Relaxed structures from a DFT study of interstitial H in amorphous In-Ga oxide (In:Ga = 3:1)

They can include metastable forms and reference structures, such as a clean host or a free molecule. Learned potentials proposed many of the starting structures, and made any amorphous part.

A periodic cell (Ga18HIn54O108, charge +1), relaxed in r2SCAN:
181
Lattice="13.2832 0 0 0 13.2832 0 0 0 13.2832" pbc="T T T"
O 13.167 0.427 0.032
O 6.952 4.749 0.039
In 10.846 2.042 0.118
In 0.691 2.578 0.117
O 7.954 12.428 0.086
O 5.131 2.289 0.289
O 4.023 4.769 0.291
O 13.021 5.241 0.347
O 5.697 7.526 0.338
O 12.927 11.123 0.295
O 10.303 11.465 0.256
In 12.274 7.278 0.879
O 5.204 12.658 0.942
Ga 9.347 12.751 1.247
Ga 11.389 10.182 1.332
In 3.803 1.012 1.381
In 9.489 5.436 1.374
O 2.15 12.939 1.418
O 3.086 8.812 1.472
Ga 8.375 8.856 1.492
O 12.225 2.869 1.566
In 6.62 3.409 1.642
O 10.533 0.76 1.716
O 7.502 1.525 1.674
O 6.823 9.799 1.69
In 2.926 10.995 1.857
O 1.709 3.143 1.98
In 0.13 12.519 2.021
O 8.5 7.135 2.067
In 5.155 8.497 2.115
In 3.233 4.707 2.333
O 12.257 8.743 2.376
O 9.766 9.625 2.421
In 13.025 4.679 2.478
O 1.442 5.872 2.52
O 11.269 6.013 2.479
In 6.425 11.687 2.454
O 8.15 4.495 2.731
O 11.74 11.457 2.773
O 4.983 3.645 2.874
O 4.031 6.63 2.938
O 4.625 10.618 2.913
O 1.204 10.884 2.865
O 8.557 12.319 2.91
In 2.148 7.755 3.04
O 3.365 1.155 3.38
In 11.589 1.865 3.357
O 13.261 0.625 3.655
In 7.938 1.009 3.716
In 10.754 7.857 3.701
In 7.558 6.216 3.796
In 1.555 2.184 3.908
O 6.244 7.913 3.897
O 6.096 13.188 3.879
In 10.052 11.221 4.011
In 13.158 10.004 4.083
O 9.754 2.064 4.195
O 12.897 3.446 4.245
O 0.697 8.106 4.403
O 3.587 8.709 4.483
Ga 4.447 0.28 4.555
O 2.846 3.936 4.615
Ga 4.605 7.096 4.687
O 8.86 7.735 4.817
Ga 4.464 10.32 4.808
O 7.093 2.547 4.908
In 5.19 3.546 4.934
O 11.291 9.592 4.913
O 6.329 10.431 4.944
H 2.156 4.521 4.994
O 5.67 5.603 5.011
Ga 7.402 8.883 5.24
O 11.505 6.715 5.334
O 3.743 12.022 5.257
In 9.006 3.477 5.461
O 8.765 10.368 5.531
O 8.259 5.356 5.616
O 0.476 11.26 5.696
O 10.992 12.339 5.689
O 4.532 1.674 5.832
In 13.067 13.259 5.848
O 8.254 0.217 5.897
O 1.468 1.47 5.91
In 0.131 7.079 6.087
O 3.458 6.814 6.242
O 11.825 1.697 6.269
In 7.307 11.707 6.307
In 12.516 3.698 6.419
O 0.914 5.135 6.394
In 9.796 6.61 6.552
O 6.532 7.968 6.689
O 4.327 9.855 6.735
In 10.513 10.218 6.749
In 10.102 0.623 6.9
In 6.728 1.605 6.893
Ga 2.984 1.745 6.897
O 10.51 4.476 6.864
O 5.987 3.746 7.036
In 6.515 5.832 6.967
Ga 3.118 8.474 7.023
O 1.306 8.673 7.067
Ga 0.674 10.433 7.307
O 5.87 12.875 7.273
O 8.776 2.377 7.36
In 2.85 5.18 7.352
In 3.934 11.886 7.359
O 10.208 8.345 7.708
O 3.083 3.222 7.996
O 13.152 12.757 7.979
O 3.207 0.424 8.131
O 12.641 6.883 8.116
O 7.436 10.531 8.084
O 8.309 6.019 8.201
O 12.307 10.062 8.151
O 9.916 11.689 8.156
In 5.841 9.229 8.336
O 2.094 11.113 8.259
O 4.781 5.593 8.494
O 12.869 3.811 8.587
In 9.138 4.062 8.57
Ga 11.72 8.34 8.762
O 3.788 8.398 8.84
O 6.234 1.715 8.934
O 10.814 0.821 9.119
In 5.412 3.579 9.13
Ga 0.057 5.535 9.115
O 4.824 11.157 9.222
In 11.656 12.028 9.214
In 1.502 13.147 9.165
O 1.956 5.442 9.302
Ga 8.561 11.147 9.368
In 5.881 13.051 9.529
O 6.896 8.161 9.826
In 12.1 2.343 9.906
O 7.289 4.381 9.884
Ga 7.439 6.372 9.939
O 7.962 12.825 9.87
O 0.836 1.668 10.02
In 2.102 3.315 9.97
In 3.024 10.272 9.997
In 3.929 6.686 10.073
O 10.062 3.325 10.291
In 9.19 1.071 10.528
O 11.588 8.423 10.541
O 4.076 3.401 10.729
O 9.41 10.47 10.825
O 2.403 12.283 10.772
O 12.879 5.7 10.865
O 1.47 9.352 10.959
O 12.443 11.621 11.028
O 8.826 6.266 11.136
O 5.74 6.332 11.196
O 5.346 -0.001 11.509
O 4.344 9.389 11.538
In 8.223 4.083 11.767
In 9.932 8.025 11.752
In 6.311 8.557 11.846
In 12.906 9.586 11.821
O 6.709 10.615 11.772
O 7.942 1.997 11.883
O 3.011 6.819 11.878
O 10.602 0.487 12.012
O 12.283 2.873 11.985
O 1.811 3.88 12.055
In 11.474 4.834 12.112
In 1.214 5.913 12.262
In 4.897 11.45 12.338
Ga 8.467 10.891 12.368
Ga 3.716 3.184 12.539
Ga 11.79 12.401 12.597
In 1.751 12.821 12.602
In 2.625 8.765 12.678
O 2.622 1.599 12.931
O 8.433 8.981 12.904
In 6.619 0.797 13.025
Ga 5.436 5.813 12.971
O 10.584 6.464 13.086
O 0.673 7.878 13.058
O 11.336 8.987 13.127
O 2.951 11.004 13.058
O 9.818 3.879 13.213

A periodic cell (Ga18HIn54O108, charge +1), relaxed in HSE06:
181
Lattice="13.2832 0 0 0 13.2832 0 0 0 13.2832" pbc="T T T"
O 13.177 0.429 0.032
O 6.934 4.719 0.025
In 10.845 2.055 0.104
In 0.694 2.57 0.116
O 7.969 12.431 0.085
O 5.122 2.271 0.295
O 4.019 4.762 0.291
O 5.69 7.523 0.346
O 12.94 11.136 0.29
O 10.324 11.477 0.27
O 13.046 5.258 0.357
In 12.293 7.291 0.884
O 5.223 12.655 0.942
Ga 11.396 10.189 1.337
Ga 9.359 12.749 1.251
In 3.809 0.981 1.37
In 9.514 5.445 1.386
O 2.154 12.917 1.42
O 12.222 2.883 1.546
O 3.083 8.798 1.475
Ga 8.386 8.859 1.504
In 6.614 3.411 1.644
O 10.505 0.798 1.703
O 7.48 1.536 1.69
O 6.832 9.788 1.733
In 2.916 10.971 1.863
O 1.693 3.147 1.985
In 0.133 12.513 2.025
O 8.515 7.135 2.067
In 5.156 8.491 2.126
In 3.232 4.699 2.336
O 12.258 8.743 2.382
O 9.778 9.628 2.429
In 13.039 4.676 2.479
O 1.452 5.861 2.544
O 11.289 6.018 2.479
In 6.423 11.682 2.454
O 8.144 4.517 2.707
O 11.741 11.465 2.771
O 4.994 3.673 2.881
O 4.028 6.624 2.948
O 4.621 10.617 2.911
O 1.199 10.886 2.868
O 8.568 12.325 2.913
In 2.161 7.739 3.052
In 11.579 1.88 3.328
O 3.376 1.147 3.36
O 13.242 0.637 3.634
In 7.939 1.006 3.716
In 10.769 7.871 3.708
In 7.569 6.223 3.789
In 1.556 2.168 3.89
O 6.248 7.895 3.9
O 6.103 13.179 3.872
In 10.063 11.227 4.016
In 13.17 10.002 4.092
O 9.756 2.07 4.199
O 12.873 3.444 4.235
O 0.713 8.112 4.406
Ga 4.453 0.279 4.546
O 3.609 8.703 4.481
O 2.839 3.914 4.608
Ga 4.606 7.086 4.695
O 8.868 7.737 4.813
Ga 4.476 10.316 4.813
O 7.09 2.536 4.912
In 5.199 3.546 4.934
O 11.3 9.611 4.91
H 2.156 4.495 4.991
O 5.665 5.597 5.025
O 6.336 10.42 4.963
Ga 7.406 8.876 5.246
O 11.511 6.744 5.341
O 3.77 12.019 5.263
In 8.988 3.475 5.458
O 8.772 10.372 5.533
O 8.256 5.359 5.599
O 0.466 11.269 5.696
O 10.989 12.356 5.686
O 4.531 1.679 5.816
In 13.062 13.264 5.846
O 8.253 0.214 5.912
O 1.479 1.442 5.873
In 0.136 7.088 6.09
O 11.838 1.697 6.296
O 3.455 6.813 6.261
In 7.313 11.704 6.312
In 12.489 3.708 6.404
O 0.897 5.141 6.39
In 9.796 6.604 6.536
O 6.543 7.961 6.697
O 4.329 9.853 6.743
In 10.512 10.203 6.747
O 10.487 4.478 6.838
In 10.106 0.635 6.884
In 6.726 1.602 6.894
Ga 2.98 1.748 6.876
O 5.997 3.751 7.041
In 6.519 5.827 6.963
Ga 3.119 8.476 7.036
O 1.312 8.689 7.052
O 8.771 2.381 7.346
Ga 0.677 10.449 7.309
O 5.877 12.873 7.272
In 2.826 5.184 7.36
In 3.942 11.886 7.362
O 10.218 8.33 7.692
O 3.059 3.225 7.971
O 13.175 12.734 7.979
O 3.19 0.42 8.1
O 12.665 6.903 8.127
O 12.308 10.057 8.138
O 7.426 10.541 8.092
O 8.306 6.001 8.197
O 9.934 11.662 8.158
In 5.844 9.231 8.329
O 2.106 11.11 8.262
O 4.764 5.581 8.508
O 12.778 3.836 8.567
In 9.129 4.053 8.557
Ga 11.718 8.343 8.762
O 3.796 8.405 8.845
O 6.192 1.717 8.914
O 10.826 0.809 9.117
In 5.419 3.588 9.134
Ga 0.032 5.526 9.113
O 4.818 11.175 9.228
In 11.668 12.032 9.198
In 1.511 13.166 9.16
O 1.924 5.406 9.295
Ga 8.566 11.169 9.359
In 5.889 13.058 9.527
O 6.858 8.144 9.826
O 7.971 12.855 9.837
In 12.088 2.353 9.889
O 7.286 4.39 9.897
Ga 7.454 6.374 9.941
O 0.83 1.704 9.956
In 2.12 3.316 9.97
In 3.02 10.29 10.006
In 3.956 6.705 10.072
O 10.02 3.272 10.258
In 9.205 1.071 10.536
O 11.564 8.442 10.54
O 4.078 3.373 10.729
O 9.366 10.491 10.831
O 2.363 12.297 10.779
O 12.871 5.694 10.87
O 1.469 9.395 10.987
O 12.399 11.609 11.025
O 8.829 6.278 11.144
O 5.734 6.339 11.215
O 4.324 9.388 11.536
O 5.382 13.259 11.512
In 8.224 4.071 11.768
O 2.988 6.827 11.84
In 9.942 8.016 11.778
In 6.279 8.542 11.846
In 12.895 9.595 11.812
O 6.682 10.58 11.839
O 7.951 1.99 11.891
O 10.609 0.499 12.018
O 12.278 2.88 11.969
O 1.809 3.871 12.056
In 11.51 4.842 12.157
In 1.215 5.908 12.242
Ga 8.447 10.88 12.377
In 4.897 11.453 12.353
Ga 3.715 3.172 12.544
Ga 11.789 12.404 12.597
In 1.744 12.804 12.62
In 2.617 8.76 12.676
O 2.615 1.592 12.946
O 8.456 8.985 12.922
In 6.629 0.799 13.033
Ga 5.438 5.806 12.982
O 0.679 7.866 13.048
O 10.605 6.468 13.101
O 11.357 8.991 13.133
O 2.971 11.006 13.07
O 9.829 3.898 13.202

A periodic cell (Ga18HIn54O108, charge -1), relaxed in r2SCAN:
181
Lattice="13.2832 0 0 0 13.2832 0 0 0 13.2832" pbc="T T T"
O 13.12 0.437 0.038
In 0.788 2.609 0.104
O 7.077 4.77 0.139
O 7.888 12.407 0.124
In 10.997 2.064 0.153
O 5.136 2.315 0.205
O 4.042 4.773 0.25
O 12.933 5.24 0.35
O 12.89 11.122 0.276
O 10.259 11.473 0.281
O 5.647 7.52 0.403
In 12.182 7.293 0.811
O 5.106 12.702 0.868
Ga 9.333 12.826 1.216
In 9.431 5.457 1.276
Ga 11.365 10.194 1.315
In 3.695 1.166 1.358
O 2.115 12.996 1.387
O 3.017 8.79 1.495
Ga 8.325 8.817 1.531
In 6.691 3.34 1.641
O 10.533 0.823 1.735
O 7.498 1.443 1.656
O 12.412 2.846 1.654
O 2.164 2.867 1.828
O 6.795 9.772 1.756
In 2.899 11.04 1.867
O 8.364 7.063 2.029
In 0.097 12.604 2.028
In 5.09 8.513 2.155
In 3.269 4.647 2.293
O 12.261 8.781 2.339
In 6.382 11.709 2.278
O 11.172 6.146 2.405
O 9.746 9.562 2.444
O 1.382 5.704 2.525
In 12.786 4.735 2.628
O 5.049 3.625 2.811
O 8.312 4.407 2.819
O 11.715 11.487 2.752
O 3.986 6.54 2.945
O 4.597 10.623 2.916
O 1.192 11.015 2.899
O 8.559 12.277 2.857
In 2.109 7.625 3.005
O 3.442 1.04 3.408
In 11.574 1.868 3.418
O 13.278 0.69 3.695
In 7.856 0.875 3.724
In 10.729 7.921 3.698
In 7.58 6.215 3.818
O 6.092 13.043 3.848
O 6.21 7.889 3.885
In 1.78 2.218 3.966
H 0.451 3.496 3.97
In 13.166 10.014 4.03
In 10.04 11.236 3.999
O 11.34 3.836 4.298
O 0.671 8.089 4.343
O 9.742 1.608 4.362
O 3.598 8.619 4.437
Ga 4.482 0.15 4.585
Ga 4.616 7.009 4.682
O 7.144 2.57 4.761
In 9.134 3.58 4.816
O 8.827 7.755 4.803
Ga 4.452 10.232 4.823
In 5.2 3.48 4.892
O 3.095 3.843 4.879
O 5.776 5.557 4.946
O 11.311 9.642 4.906
O 6.3 10.381 5.018
Ga 7.372 8.866 5.241
O 11.439 6.793 5.321
O 3.737 11.921 5.299
O 8.783 10.389 5.531
O 8.4 5.308 5.594
O 0.465 11.244 5.691
O 11.006 12.373 5.714
O 8.141 0.179 5.939
O 1.676 1.288 5.894
O 4.708 1.522 5.852
In 13.181 13.279 5.854
In 0.037 7.167 6.072
O 11.982 1.767 6.21
O 0.603 5.157 6.233
O 3.546 6.657 6.287
In 12.247 3.842 6.381
In 7.301 11.639 6.377
In 10.089 0.85 6.486
In 9.78 6.651 6.626
In 2.583 4.827 6.703
O 6.542 7.93 6.672
In 6.855 1.678 6.845
O 4.295 9.732 6.753
In 10.545 10.274 6.754
Ga 3.162 1.642 6.908
In 6.585 5.778 6.918
O 5.973 3.707 6.996
O 1.352 8.652 6.983
O 8.925 2.539 7.138
Ga 3.139 8.305 7.067
O 10.704 4.838 7.327
Ga 0.716 10.389 7.273
O 5.862 12.782 7.329
In 3.958 11.784 7.393
O 10.24 8.403 7.715
O 3.153 3.196 7.905
O 13.212 12.867 7.984
O 12.754 6.989 8.141
O 12.362 10.091 8.138
O 7.443 10.45 8.122
O 3.331 0.37 8.209
O 8.272 6.035 8.201
O 2.086 11.099 8.262
O 9.933 11.591 8.266
In 5.829 9.142 8.35
O 13.105 3.785 8.597
In 9.191 4.1 8.561
O 5.427 5.737 8.757
Ga 11.747 8.386 8.774
O 6.392 1.677 8.895
O 3.748 8.283 8.871
O 2.083 5.435 9.021
Ga 0.157 5.572 9.046
In 5.514 3.546 9.096
In 11.68 12.171 9.149
O 10.818 0.919 9.238
In 1.578 13.154 9.187
O 4.816 11.047 9.253
Ga 8.582 11.018 9.415
In 5.927 13.001 9.472
In 2.082 3.365 9.813
In 12.169 2.408 9.909
O 7.401 4.236 9.884
Ga 7.196 6.289 9.875
O 6.84 8.166 9.884
O 0.898 1.656 10.05
In 3.876 6.473 9.997
In 2.984 10.157 9.966
O 7.971 12.674 10.015
O 10.255 3.606 10.366
O 11.541 8.399 10.545
In 9.18 0.967 10.587
O 4.077 3.513 10.619
O 12.966 5.681 10.806
O 2.416 12.209 10.789
O 9.289 10.267 10.911
O 1.385 9.358 10.956
O 12.342 11.636 11.002
O 8.617 6.296 11.129
O 5.681 6.3 11.293
O 5.327 13.277 11.419
O 4.26 9.391 11.566
In 9.792 8.043 11.669
In 8.303 4.108 11.757
O 2.904 6.834 11.766
In 12.824 9.6 11.803
O 7.94 1.998 11.858
In 6.211 8.513 11.867
O 6.593 10.577 11.908
O 12.368 2.876 12.012
O 1.854 3.905 11.998
In 11.449 4.831 11.967
O 10.53 0.48 12.133
In 1.173 5.901 12.309
In 4.758 11.474 12.251
Ga 3.717 3.211 12.434
Ga 8.36 10.83 12.43
Ga 11.749 12.391 12.601
In 1.711 12.821 12.586
O 2.634 1.56 12.747
In 2.556 8.749 12.677
In 6.56 0.781 12.961
O 10.522 6.45 12.958
O 8.364 8.942 12.971
Ga 5.503 5.791 13.053
O 0.63 7.877 13.083
O 11.254 8.994 13.109
O 2.862 10.983 13.087
O 9.867 3.844 13.248

A periodic cell (Ga18HIn54O108, charge -1), relaxed in HSE06:
181
Lattice="13.2832 0 0 0 13.2832 0 0 0 13.2832" pbc="T T T"
O 13.144 0.422 0.044
In 0.802 2.587 0.112
O 7.064 4.755 0.107
O 7.92 12.426 0.098
In 11.001 2.089 0.181
O 5.126 2.294 0.217
O 4.063 4.768 0.26
O 12.927 5.262 0.349
O 12.898 11.123 0.288
O 10.272 11.464 0.31
O 5.64 7.526 0.394
In 12.188 7.304 0.802
O 5.136 12.7 0.875
Ga 9.356 12.838 1.207
In 9.435 5.5 1.25
Ga 11.378 10.193 1.322
In 3.694 1.14 1.36
O 2.127 12.968 1.398
O 3.015 8.77 1.492
Ga 8.331 8.829 1.541
O 12.445 2.845 1.647
In 6.666 3.348 1.61
O 7.493 1.474 1.659
O 10.53 0.853 1.76
O 2.192 2.863 1.823
O 6.8 9.777 1.779
In 2.886 11.005 1.87
O 8.338 7.069 2.013
In 0.109 12.584 2.037
In 5.091 8.512 2.148
In 3.28 4.64 2.295
O 12.258 8.774 2.342
In 6.379 11.703 2.295
O 11.166 6.162 2.39
O 1.382 5.684 2.549
O 9.753 9.556 2.459
In 12.782 4.741 2.596
O 5.079 3.669 2.827
O 8.301 4.448 2.766
O 11.721 11.481 2.761
O 4.59 10.611 2.908
O 1.189 10.992 2.9
O 8.57 12.301 2.851
O 3.968 6.535 2.956
In 2.107 7.611 3.008
O 3.454 1.043 3.406
In 11.602 1.861 3.42
O 13.275 0.667 3.692
In 7.846 0.894 3.722
In 10.736 7.937 3.701
In 7.56 6.247 3.806
O 6.088 13.058 3.822
O 6.192 7.894 3.881
In 1.801 2.216 3.97
H 0.462 3.45 3.982
In 13.165 10.011 4.04
In 10.042 11.247 3.998
O 11.374 3.848 4.227
O 0.677 8.092 4.343
O 9.739 1.672 4.352
O 3.597 8.618 4.442
Ga 4.49 0.155 4.586
In 9.164 3.664 4.618
Ga 4.604 7.009 4.685
O 7.189 2.598 4.777
O 8.819 7.762 4.791
Ga 4.458 10.226 4.822
In 5.239 3.487 4.901
O 3.129 3.824 4.89
O 11.309 9.658 4.907
O 5.778 5.575 4.961
O 6.303 10.381 5.024
Ga 7.373 8.869 5.25
O 11.438 6.812 5.318
O 3.763 11.919 5.301
O 8.408 5.301 5.537
O 8.786 10.401 5.532
O 0.445 11.25 5.697
O 10.979 12.399 5.7
O 4.725 1.525 5.847
In 13.174 0 5.856
O 8.109 0.186 5.889
O 1.683 1.282 5.885
In 0.037 7.16 6.066
O 11.966 1.77 6.171
O 0.597 5.153 6.223
O 3.525 6.655 6.286
In 10.054 0.878 6.42
In 12.248 3.832 6.377
In 7.303 11.645 6.373
In 9.776 6.626 6.602
In 2.576 4.818 6.673
O 6.55 7.93 6.676
O 4.293 9.726 6.755
In 10.537 10.266 6.754
Ga 3.172 1.65 6.895
In 6.869 1.68 6.879
In 6.593 5.779 6.918
O 6.005 3.716 7.003
O 1.343 8.646 6.974
Ga 3.13 8.306 7.069
O 10.615 4.754 7.213
Ga 0.714 10.386 7.271
O 5.868 12.759 7.34
O 8.895 2.327 7.434
In 3.959 11.78 7.392
O 10.248 8.38 7.683
O 3.139 3.207 7.886
O 13.211 12.869 7.988
O 12.741 6.969 8.135
O 12.361 10.076 8.125
O 7.444 10.454 8.117
O 3.31 0.359 8.177
O 8.277 6.007 8.185
In 5.825 9.154 8.337
O 2.087 11.091 8.256
O 9.961 11.57 8.281
O 13.004 3.808 8.557
In 9.193 4.07 8.57
O 5.42 5.734 8.758
Ga 11.741 8.376 8.759
O 6.241 1.67 8.876
O 3.737 8.29 8.867
O 2.068 5.411 9.039
Ga 0.151 5.555 9.044
In 5.523 3.568 9.105
In 11.694 12.171 9.159
In 1.576 13.185 9.171
O 4.802 11.05 9.253
O 10.898 0.894 9.409
Ga 8.583 11.031 9.406
In 5.916 12.998 9.477
In 2.14 3.377 9.826
In 12.19 2.442 9.933
O 7.404 4.245 9.893
Ga 7.201 6.293 9.871
O 6.804 8.162 9.869
O 0.926 1.716 9.995
In 3.876 6.497 9.987
In 2.971 10.184 9.976
O 7.971 12.691 9.986
O 10.273 3.68 10.382
O 11.526 8.412 10.53
In 9.206 0.92 10.64
O 4.094 3.503 10.64
O 12.975 5.656 10.807
O 2.342 12.219 10.781
O 9.251 10.27 10.91
O 1.385 9.383 10.981
O 12.293 11.617 11.021
O 8.602 6.326 11.132
O 5.666 6.317 11.287
O 5.351 13.239 11.435
O 4.243 9.396 11.561
In 8.32 4.105 11.748
O 2.889 6.83 11.745
In 9.793 8.052 11.671
O 7.945 1.996 11.84
In 6.179 8.503 11.846
In 12.815 9.608 11.79
O 12.371 2.875 12.032
O 1.864 3.897 12.027
In 11.454 4.836 11.969
O 6.582 10.541 11.969
O 10.496 0.47 12.242
In 1.17 5.892 12.301
In 4.78 11.463 12.292
Ga 8.355 10.82 12.443
Ga 3.717 3.207 12.455
Ga 11.753 12.389 12.626
In 1.721 12.808 12.604
In 2.552 8.737 12.669
O 2.633 1.543 12.759
O 10.531 6.46 12.941
In 6.571 0.78 12.965
Ga 5.505 5.796 13.041
O 8.398 8.954 12.99
O 0.643 7.858 13.082
O 11.278 8.996 13.105
O 2.886 10.986 13.093
O 9.87 3.863 13.255

A periodic cell (Ga18HIn54O108, charge +1), relaxed in r2SCAN:
181
Lattice="13.2832 0 0 0 13.2832 0 0 0 13.2832" pbc="T T T"
O 13.175 0.388 0.032
O 6.929 4.747 0.045
O 7.968 12.447 0.004
In 10.856 2.031 0.103
In 0.704 2.604 0.101
O 5.133 2.296 0.227
O 3.967 4.774 0.324
O 12.903 11.075 0.308
O 10.29 11.443 0.263
O 13.098 5.224 0.401
O 5.686 7.516 0.381
In 12.219 7.247 0.83
O 5.194 12.653 0.943
Ga 9.322 12.752 1.213
In 9.479 5.421 1.305
Ga 11.378 10.163 1.318
In 3.826 1.037 1.393
O 2.165 12.949 1.419
O 3.064 8.786 1.466
Ga 8.368 8.864 1.478
O 7.502 1.485 1.645
O 12.253 2.778 1.551
In 6.652 3.377 1.612
O 10.525 0.74 1.702
O 6.822 9.808 1.695
In 2.927 11.009 1.84
O 1.703 3.229 2.037
In 0.149 12.517 2.022
O 8.589 7.151 2.07
In 5.141 8.521 2.106
In 3.293 4.619 2.419
O 11.238 5.982 2.424
O 12.22 8.706 2.356
O 9.747 9.647 2.419
In 12.889 4.594 2.453
In 6.402 11.678 2.464
O 8.155 4.493 2.674
O 5.016 3.526 2.841
O 11.75 11.449 2.781
O 4.599 10.587 2.918
O 1.211 10.848 2.852
O 8.537 12.322 2.883
O 3.888 6.571 2.953
O 1.3 5.774 3.076
In 2.133 7.857 3.081
O 3.341 1.15 3.39
In 11.583 1.777 3.36
In 10.67 7.873 3.65
O 0.008 0.606 3.679
In 7.922 1 3.708
In 7.556 6.197 3.752
O 6.2 7.88 3.84
O 6.077 13.174 3.872
In 1.586 2.264 3.998
H 1.319 5.559 4.029
In 10.029 11.232 3.992
In 13.101 10.05 4.064
O 9.745 2.048 4.183
O 12.85 3.387 4.229
O 0.668 8.169 4.413
Ga 4.419 0.234 4.546
O 3.584 8.65 4.495
Ga 4.601 7.031 4.674
O 2.988 3.916 4.814
O 8.802 7.744 4.792
Ga 4.437 10.275 4.825
O 7.092 2.533 4.906
In 5.152 3.489 4.926
O 5.707 5.558 4.917
O 11.26 9.586 4.903
O 6.299 10.418 4.925
Ga 7.367 8.88 5.213
O 11.401 6.734 5.281
O 3.715 11.975 5.254
In 8.996 3.448 5.479
O 8.747 10.38 5.503
O 8.275 5.341 5.558
O 0.449 11.252 5.714
O 10.974 12.336 5.689
O 8.231 0.209 5.905
O 4.575 1.571 5.851
In 13.069 13.261 5.869
O 1.487 1.447 5.955
In 13.249 7.191 6.084
O 0.647 5.219 6.225
O 11.798 1.677 6.286
O 3.558 6.706 6.306
In 7.288 11.688 6.3
In 12.43 3.693 6.391
In 9.735 6.631 6.549
O 6.512 7.955 6.635
In 2.611 4.89 6.73
O 4.283 9.791 6.737
In 10.496 10.253 6.732
O 10.493 4.472 6.845
In 10.073 0.615 6.918
In 6.708 1.581 6.887
Ga 3.04 1.689 6.912
In 6.547 5.809 6.893
O 5.935 3.734 7.005
Ga 3.113 8.361 7.059
O 1.302 8.632 7.065
Ga 0.677 10.387 7.3
O 5.852 12.819 7.28
O 8.773 2.378 7.392
In 3.915 11.83 7.359
O 10.187 8.382 7.683
O 3.126 3.24 7.912
O 7.431 10.476 8.045
O 13.12 12.824 8.011
O 12.587 6.898 8.115
O 12.299 10.068 8.148
O 3.235 0.384 8.162
O 8.329 6.002 8.168
O 9.899 11.712 8.169
In 5.829 9.17 8.326
O 2.06 11.104 8.268
O 12.993 3.815 8.527
In 9.195 4.091 8.595
O 5.436 5.777 8.744
Ga 11.673 8.357 8.767
O 6.179 1.68 8.912
O 3.763 8.348 8.854
O 2.062 5.456 9.045
Ga 0.149 5.571 9.035
In 5.482 3.595 9.104
O 10.773 0.871 9.173
O 4.801 11.107 9.218
In 11.649 12.034 9.22
In 1.503 13.15 9.173
Ga 8.53 11.085 9.346
In 5.824 13.021 9.51
In 2.119 3.382 9.848
O 6.883 8.174 9.829
In 12.152 2.377 9.872
O 7.392 4.255 9.875
Ga 7.219 6.303 9.852
O 7.902 12.747 9.877
O 0.884 1.7 9.998
In 3.894 6.553 9.969
In 2.999 10.23 9.994
O 10.332 3.634 10.29
O 11.549 8.383 10.544
In 9.161 0.92 10.577
O 4.086 3.52 10.676
O 12.976 5.661 10.805
O 9.383 10.427 10.807
O 2.396 12.268 10.773
O 1.425 9.345 10.962
O 12.409 11.593 11.034
O 8.639 6.289 11.12
O 5.678 6.347 11.265
O 5.317 13.266 11.499
O 4.313 9.395 11.556
In 9.848 7.98 11.697
In 8.219 4.128 11.773
O 2.974 6.815 11.783
In 6.269 8.508 11.828
In 12.861 9.561 11.822
O 6.677 10.576 11.796
O 7.984 2 11.852
In 11.434 4.79 11.913
O 10.601 0.451 12.038
O 12.318 2.85 11.992
O 1.83 3.871 11.989
In 1.22 5.893 12.251
Ga 8.438 10.857 12.349
In 4.876 11.43 12.332
Ga 3.699 3.213 12.492
Ga 11.793 12.371 12.617
In 1.769 12.837 12.601
In 2.601 8.74 12.655
O 8.415 8.964 12.904
In 6.609 0.793 12.983
O 2.616 1.629 12.962
Ga 5.398 5.809 13.009
O 10.601 6.393 12.965
O 0.676 7.844 13.098
O 11.285 8.947 13.114
O 2.923 10.995 13.057
O 9.819 3.85 13.189
